Relaxed structures: R3m BaTiO3(11-20) on P42/mnm SnO2(110)

3 cells of BaTiO3(11-20) on 3 of SnO2(110), with [2-201] along [1-10]; the film is strained by −2.1% and −3.0% in the plane and +1.4% along its normal. The learned potential PET-MAD placed the film on the substrate, for up to three pairs of terminations. DFT then relaxed up to 6 Å on each side of the interface, with the rest of the substrate held and the rest of the film rigid, and the same atoms of each slab alone.

The interface (21 Ba, 135 O, 36 Sn and 21 Ti atoms), relaxed in r2SCAN+rVV10:
213
Lattice="0 6.7203 0 -9.6145 0 0 0 0 53.76" pbc="T T F"
O -6.411 0 6.885
O -3.206 0 6.885
O -0.001 0 6.885
O -8.012 2.111 8.058
O -4.807 2.111 8.058
O -1.602 2.111 8.058
O -8.013 4.6 8.056
O -4.808 4.6 8.056
O -1.603 4.6 8.056
Sn -8.012 6.716 8.05
Sn -4.808 6.716 8.05
Sn -1.603 6.716 8.05
Sn -6.411 3.356 8.321
Sn -3.206 3.356 8.321
Sn -0.001 3.356 8.321
O -9.613 6.716 9.498
O -6.408 6.716 9.498
O -3.203 6.716 9.498
O -6.41 3.359 10.314
O -3.205 3.359 10.314
O -0.001 3.359 10.314
Sn -6.41 6.718 11.545
Sn -3.205 6.718 11.545
Sn 0 6.718 11.545
O -8.012 1.313 11.591
O -4.807 1.313 11.591
O -1.602 1.313 11.591
Sn -8.012 3.358 11.634
Sn -4.808 3.358 11.634
Sn -1.603 3.358 11.634
O -8.012 5.403 11.592
O -4.807 5.403 11.592
O -1.603 5.403 11.592
O -6.41 3.36 12.89
O -3.205 3.36 12.89
O 0 3.36 12.89
O -6.41 0 13.639
O -3.205 0 13.639
O 0 0 13.639
Sn -8.012 0 14.944
Sn -4.807 0 14.944
Sn -1.602 0 14.944
O -8.012 2.054 14.944
O -4.807 2.054 14.944
O -1.602 2.054 14.944
Sn -6.41 3.36 14.944
Sn -3.205 3.36 14.944
Sn 0 3.36 14.944
O -8.012 4.666 14.944
O -4.807 4.666 14.944
O -1.602 4.666 14.944
O -6.41 0 16.251
O -3.205 0 16.251
O 0 0 16.251
O -6.41 3.36 16.999
O -3.205 3.36 16.999
O 0 3.36 16.999
Sn -6.41 0 18.305
Sn -3.205 0 18.305
Sn 0 0 18.305
O -8.012 1.306 18.305
O -4.807 1.306 18.305
O -1.602 1.306 18.305
Sn -8.012 3.36 18.305
Sn -4.807 3.36 18.305
Sn -1.602 3.36 18.305
O -8.012 5.414 18.305
O -4.807 5.414 18.305
O -1.602 5.414 18.305
O -6.41 3.36 19.611
O -3.205 3.36 19.611
O 0 3.36 19.611
O -6.41 0 20.359
O -3.205 0 20.359
O 0 0 20.359
O -8.014 4.659 21.644
O -1.608 4.661 21.645
Sn -7.993 6.714 21.631
Sn -1.624 6.714 21.629
O -8.02 2.049 21.689
O -4.807 2.049 21.658
O -1.591 2.048 21.668
Sn -3.198 3.35 21.68
Sn -6.409 3.36 21.654
Sn -0.004 3.365 21.686
O -4.795 4.665 21.668
Sn -4.808 6.718 21.698
O -0.001 6.655 22.866
O -3.203 0.019 22.995
O -6.419 6.678 23.004
O -3.166 3.336 23.734
O -6.402 3.396 23.677
O -0.013 3.436 23.77
Sn -0.027 6.594 24.823
O -1.48 1.289 24.931
O -1.664 5.401 24.948
O -8.108 1.249 24.958
O -4.849 1.331 25.018
Sn -7.991 3.321 25.024
Sn -4.783 3.4 25
Sn -6.437 0.014 25.095
Sn -3.195 0.124 25.079
O -8.054 5.392 25.068
Sn -1.579 3.336 25.159
O -4.766 5.486 25.252
O -6.383 3.423 26.235
O -3.239 3.297 26.368
O -9.478 3.144 26.472
O -6.814 0.227 27.073
O -2.81 0.523 27.053
O -0.729 5.429 27.373
Ba -9.424 0.78 28.263
Ti -0.009 4.166 28.313
Ba -3.153 4.994 28.405
O -1.539 2.764 28.523
O -7.914 4.877 28.506
Ti -3.018 1.561 28.559
Ba -6.324 2.681 28.569
O -4.771 0.455 28.713
Ti -6.365 6.18 28.681
O -2.243 0.494 29.846
O -3.95 2.738 29.822
O -7.212 0.458 29.918
O -5.529 4.895 29.875
O -8.677 2.682 29.978
O -0.709 4.979 29.989
Ba -1.53 2.744 31.316
O -3.118 4.976 31.318
Ti -1.502 6.079 31.342
O -9.53 0.487 31.396
Ba -4.713 0.494 31.396
Ti -8.017 1.689 31.373
O -6.298 2.697 31.382
Ti -4.749 3.863 31.358
Ba -7.959 4.971 31.352
O -5.501 4.946 32.736
O -7.097 0.458 32.816
O -2.319 0.486 32.756
O -8.718 2.73 32.789
O -3.893 2.727 32.774
O -0.718 4.961 32.8
Ba -9.557 0.494 34.213
O -4.681 0.479 34.214
Ti -3.208 1.627 34.211
Ba -6.352 2.734 34.213
O -1.476 2.719 34.214
Ti -0.003 3.867 34.211
O -7.886 4.959 34.214
Ba -3.148 4.974 34.213
Ti -6.412 6.107 34.211
O -7.098 0.475 35.633
O -3.893 2.715 35.633
O -0.688 4.955 35.633
O -2.291 0.474 35.663
O -8.7 2.714 35.663
O -5.495 4.954 35.663
O -9.488 0.479 37.081
Ba -4.75 0.494 37.08
Ti -8.015 1.627 37.078
O -6.283 2.719 37.081
Ba -1.545 2.734 37.08
Ti -4.81 3.867 37.078
Ba -7.955 4.974 37.08
O -3.078 4.959 37.081
Ti -1.605 6.107 37.078
O -7.098 0.474 38.53
O -2.29 0.475 38.5
O -8.7 2.715 38.5
O -3.893 2.714 38.53
O -5.495 4.955 38.5
O -0.688 4.954 38.53
Ba -9.557 0.494 39.948
O -4.681 0.479 39.949
Ti -3.208 1.627 39.946
Ba -6.352 2.734 39.948
O -1.476 2.719 39.949
Ti -0.003 3.867 39.946
O -7.886 4.959 39.949
Ba -3.148 4.974 39.948
Ti -6.412 6.107 39.946
O -7.098 0.475 41.368
O -2.291 0.474 41.398
O -8.7 2.714 41.398
O -3.893 2.715 41.368
O -5.495 4.954 41.398
O -0.688 4.955 41.368
O -9.501 0.483 42.823
Ba -4.745 0.504 42.784
Ti -8.016 1.673 42.831
O -6.296 2.723 42.823
Ba -1.54 2.744 42.784
Ti -4.811 3.914 42.831
Ba -7.95 4.984 42.784
O -3.091 4.963 42.823
Ti -1.606 6.154 42.831
O -7.098 0.465 44.195
O -3.894 2.705 44.195
O -0.689 4.945 44.195
O -2.25 0.415 44.287
O -8.659 2.655 44.287
O -5.455 4.895 44.287
Ti -3.249 1.778 45.6
Ti -0.044 4.018 45.6
Ti -6.454 6.258 45.6
O -4.631 0.377 45.709
O -1.426 2.617 45.709
O -7.836 4.857 45.709
Ba -9.525 0.505 45.84
Ba -6.32 2.745 45.84
Ba -3.115 4.985 45.84
O -7.131 0.519 46.88
O -3.926 2.759 46.88
O -0.721 4.999 46.88

The strained slab of R3m BaTiO3(11-20) alone (21 Ba, 63 O and 21 Ti atoms), relaxed in r2SCAN+rVV10:
105
Lattice="0 6.7203 0 -9.6145 0 0 0 0 33.6" pbc="T T F"
O -7.14 0.494 7.01
O -3.935 2.734 7.01
O -0.73 4.974 7.01
Ba -9.526 0.468 8.062
Ba -6.321 2.708 8.062
Ba -3.116 4.948 8.062
O -4.638 0.345 8.177
O -1.434 2.585 8.177
O -7.843 4.825 8.177
Ti -3.247 1.748 8.274
Ti -0.042 3.988 8.274
Ti -6.452 6.228 8.274
O -2.252 0.379 9.59
O -8.661 2.619 9.59
O -5.456 4.859 9.591
O -7.096 0.427 9.691
O -3.891 2.667 9.691
O -0.686 4.907 9.691
O -9.505 0.445 11.056
Ba -4.741 0.47 11.085
Ti -8.005 1.649 11.053
O -6.3 2.685 11.056
Ba -1.536 2.71 11.085
Ti -4.8 3.889 11.053
O -3.096 4.925 11.056
Ba -7.945 4.95 11.085
Ti -1.595 6.129 11.053
O -7.103 0.445 12.53
O -2.304 0.454 12.461
O -8.714 2.694 12.461
O -3.898 2.685 12.53
O -5.509 4.934 12.461
O -0.693 4.925 12.53
Ba -9.563 0.477 13.931
O -4.687 0.462 13.932
Ti -3.214 1.61 13.929
Ba -6.359 2.717 13.931
O -1.482 2.702 13.932
Ti -0.009 3.85 13.929
O -7.892 4.942 13.932
Ba -3.154 4.957 13.931
Ti -6.418 6.09 13.929
O -7.104 0.457 15.351
O -2.297 0.457 15.381
O -8.706 2.697 15.381
O -3.899 2.698 15.351
O -5.501 4.937 15.381
O -0.694 4.938 15.351
O -9.494 0.462 16.799
Ba -4.756 0.477 16.799
Ti -8.021 1.61 16.797
O -6.289 2.702 16.799
Ba -1.551 2.717 16.799
Ti -4.816 3.85 16.797
O -3.084 4.942 16.799
Ba -7.961 4.957 16.799
Ti -1.611 6.09 16.797
O -7.104 0.457 18.248
O -2.296 0.457 18.219
O -8.706 2.698 18.219
O -3.899 2.697 18.248
O -5.501 4.938 18.219
O -0.694 4.937 18.248
Ba -9.563 0.477 19.666
O -4.687 0.462 19.667
Ti -3.214 1.61 19.664
Ba -6.359 2.717 19.666
O -1.482 2.702 19.667
Ti -0.009 3.85 19.664
O -7.892 4.942 19.667
Ba -3.154 4.957 19.666
Ti -6.418 6.09 19.664
O -7.104 0.457 21.086
O -2.297 0.457 21.116
O -8.706 2.697 21.116
O -3.899 2.698 21.086
O -5.501 4.937 21.116
O -0.694 4.938 21.086
O -9.507 0.466 22.542
Ba -4.751 0.487 22.502
Ti -8.022 1.656 22.549
O -6.302 2.706 22.542
Ba -1.546 2.727 22.502
Ti -4.817 3.896 22.549
O -3.098 4.946 22.542
Ba -7.956 4.967 22.502
Ti -1.612 6.136 22.549
O -7.104 0.447 23.913
O -3.9 2.688 23.913
O -0.695 4.928 23.913
O -2.256 0.398 24.006
O -8.665 2.638 24.006
O -5.46 4.878 24.006
Ti -3.255 1.761 25.319
Ti -0.05 4.001 25.319
Ti -6.46 6.241 25.319
O -4.637 0.359 25.427
O -1.432 2.599 25.427
O -7.842 4.84 25.427
Ba -9.531 0.487 25.558
Ba -6.326 2.728 25.558
Ba -3.121 4.968 25.558
O -7.137 0.501 26.599
O -3.932 2.741 26.599
O -0.727 4.982 26.599
